Relaxed surfaces of Sc8ZrN6 (R-3)

Miller indices refer to the conventional cell with roughly a = 5.6 Å, c = 23.8 Å. A slab's termination, or an adsorbate's site, needn't be the most stable one. Unless it was free, the lattice is the bulk crystal's, which may come from another functional.

A (0001) slab (6 N, 8 Sc and 1 Zr atoms), relaxed in RPBE:
15
Lattice="5.6335 0 0 -2.8167 4.8787 0 0 0 20.02" pbc="T T F"
Sc 0.944 1.637 7.507
Sc -1.871 3.243 7.507
Sc 0.927 4.878 7.507
N 1.881 0 8.643
N -0.941 1.629 8.643
N 1.876 3.25 8.643
Zr 0 0 10.01
Sc 2.817 1.626 10.01
Sc 0 3.252 10.01
N 3.752 0 11.377
N 0.941 1.629 11.377
N -1.876 3.249 11.377
Sc 1.89 0.001 12.513
Sc 4.688 1.636 12.513
Sc 1.872 3.242 12.513

A (0001) slab with H added as an adsorbate (1 H, 6 N, 8 Sc and 1 Zr atoms), relaxed in RPBE with the first 9 atoms held:
16
Lattice="5.6335 0 0 -2.8167 4.8787 0 0 0 20.02" pbc="T T F"
Sc 0.944 1.637 6.257
Sc -1.871 3.243 6.257
Sc 0.927 4.878 6.257
N 1.881 0 7.393
N -0.941 1.629 7.393
N 1.876 3.25 7.393
Zr 0 0 8.76
Sc 2.817 1.626 8.76
Sc 0 3.252 8.76
N 3.754 0 10.128
N 0.939 1.628 10.128
N 3.756 3.251 10.128
Sc 1.846 0 11.271
Sc 4.708 1.6 11.271
Sc 1.892 3.278 11.271
H 2.815 4.878 12.277

A (0001) slab with OH added as an adsorbate (1 H, 6 N, 1 O, 8 Sc and 1 Zr atoms), relaxed in RPBE with the first 9 atoms held:
17
Lattice="5.6335 0 0 -2.8167 4.8787 0 0 0 20.02" pbc="T T F"
Sc 0.944 1.637 6.257
Sc -1.871 3.243 6.257
Sc 0.927 4.878 6.257
N 1.881 0 7.393
N -0.941 1.629 7.393
N 1.876 3.25 7.393
Zr 0 0 8.76
Sc 2.817 1.626 8.76
Sc 0 3.252 8.76
N 3.746 0.015 10.129
N 0.956 1.627 10.129
N 3.748 3.237 10.129
Sc 1.907 0.046 11.28
Sc 4.64 1.628 11.28
Sc 1.903 3.204 11.28
O 2.817 1.626 12.544
H 2.817 1.627 13.511

A (0001) slab with OH added as an adsorbate (1 H, 6 N, 1 O, 8 Sc and 1 Zr atoms), relaxed in RPBE with the first 9 atoms held:
17
Lattice="5.6335 0 0 -2.8167 4.8787 0 0 0 20.02" pbc="T T F"
Sc 0.944 1.637 6.257
Sc -1.871 3.243 6.257
Sc 0.927 4.878 6.257
N 1.881 0 7.393
N -0.941 1.629 7.393
N 1.876 3.25 7.393
Zr 0 0 8.76
Sc 2.817 1.626 8.76
Sc 0 3.252 8.76
N 3.77 0 10.132
N 0.932 1.614 10.132
N -1.885 3.265 10.132
Sc 1.842 0 11.284
Sc -0.921 1.595 11.284
Sc 1.896 3.284 11.284
O 0 0 12.536
H 0 0 13.504

A (0001) slab with N added as an adsorbate (7 N, 8 Sc and 1 Zr atoms), relaxed in RPBE with the first 9 atoms held:
16
Lattice="5.6335 0 0 -2.8167 4.8787 0 0 0 20.02" pbc="T T F"
Sc 0.944 1.637 6.257
Sc -1.871 3.243 6.257
Sc 0.927 4.878 6.257
N 1.881 0 7.393
N -0.941 1.629 7.393
N 1.876 3.25 7.393
Zr 0 0 8.76
Sc 2.817 1.626 8.76
Sc 0 3.252 8.76
N 3.767 0.013 10.112
N 0.943 1.611 10.112
N 3.74 3.256 10.112
Sc 1.985 0.123 11.321
Sc 4.536 1.657 11.32
Sc 1.931 3.099 11.321
N 2.818 1.626 12.392

A (0001) slab with N added as an adsorbate (7 N, 8 Sc and 1 Zr atoms), relaxed in RPBE with the first 9 atoms held:
16
Lattice="5.6335 0 0 -2.8167 4.8787 0 0 0 20.02" pbc="T T F"
Sc 0.944 1.637 6.257
Sc -1.871 3.243 6.257
Sc 0.927 4.878 6.257
N 1.881 0 7.393
N -0.941 1.629 7.393
N 1.876 3.25 7.393
Zr 0 0 8.76
Sc 2.817 1.626 8.76
Sc 0 3.252 8.76
N 3.77 0 10.115
N 0.933 1.615 10.116
N -1.885 3.265 10.114
Sc 1.732 0 11.335
Sc -0.865 1.499 11.334
Sc 1.952 3.38 11.333
N 0 0 12.397

A (0001) slab (12 N, 16 Sc and 2 Zr atoms), relaxed in r2SCAN:
30
Lattice="5.5752 0 0 -2.7876 4.8282 0 0 0 27.9062" pbc="T T F"
Sc 3.702 0 7.495
Sc 0.937 1.622 7.495
Sc -1.851 3.205 7.495
N 1.862 0 8.657
N -0.931 1.612 8.657
N 1.857 3.216 8.657
Zr 0 0 9.976
Sc 2.788 1.609 9.984
Sc 0 3.219 9.983
N 3.714 0 11.346
N 0.931 1.611 11.346
N -1.857 3.217 11.346
Sc -0.934 1.619 12.479
Sc 1.852 3.21 12.479
Sc -0.918 4.828 12.479
Sc 3.723 0.009 15.427
Sc 0.934 1.6 15.427
Sc 3.706 3.22 15.427
N 1.857 0.002 16.56
N 4.645 1.607 16.56
N 1.861 3.219 16.56
Sc 0 0 17.923
Sc 2.788 1.609 17.922
Zr 0 3.219 17.93
N 3.719 0.003 19.249
N 0.931 1.606 19.249
N 3.713 3.219 19.249
Sc 1.851 0.013 20.411
Sc 4.638 1.596 20.411
Sc 1.874 3.218 20.411

A (0001) slab with N4Sc8Zr beyond the crystal's formula (22 N, 32 Sc and 4 Zr atoms), relaxed in r2SCAN:
58
Lattice="5.5752 0 0 0 9.6565 0 0 0 27.9062" pbc="T T F"
Sc 3.866 0.001 7.392
Sc 0.912 1.674 7.423
Sc 0.911 7.983 7.424
Sc 3.721 3.199 7.498
Sc 0.897 4.828 7.499
Sc 3.721 6.458 7.499
N 1.853 3.222 8.647
N 1.853 6.436 8.647
N 4.641 1.628 8.657
N 4.638 4.828 8.652
N 4.64 8.029 8.658
Zr 5.52 0 9.981
Sc 2.826 1.66 10.008
Sc 0.011 3.201 9.978
Zr 2.778 4.829 9.978
Sc 0.011 6.455 9.98
Sc 2.826 7.996 10.009
N 3.723 0 11.327
N 0.933 1.61 11.335
N 3.718 3.209 11.338
N 0.934 4.828 11.345
N 3.719 6.447 11.34
N 0.932 8.047 11.336
Sc 1.877 -0.001 12.457
Sc 4.652 1.621 12.491
Sc 1.847 3.21 12.484
Sc 4.654 4.827 12.472
Sc 1.846 6.448 12.486
Sc 4.652 8.037 12.495
Sc 3.711 0.01 15.412
Sc 0.941 1.599 15.421
Sc 3.709 3.22 15.434
Sc 0.941 4.837 15.423
Sc 3.711 6.426 15.415
Sc 0.91 8.048 15.45
N 1.855 0 16.57
N 4.644 1.6 16.567
N 1.853 3.219 16.561
N 4.645 4.838 16.568
N 1.855 6.438 16.572
N 4.64 8.047 16.579
Sc 5.536 0.051 17.897
Sc 2.777 1.592 17.926
Zr 0.01 3.218 17.928
Sc 2.776 4.846 17.928
Sc 5.537 6.387 17.898
Zr 2.843 8.047 17.925
N 3.722 0.018 19.248
N 3.722 6.419 19.249
N 0.935 1.611 19.259
N 3.725 3.219 19.254
N 0.935 4.825 19.259
Sc 4.642 1.589 20.407
Sc 1.891 3.219 20.407
Sc 4.642 4.848 20.408
Sc 1.877 0.064 20.483
Sc 1.876 6.373 20.483
Sc 4.497 8.046 20.515
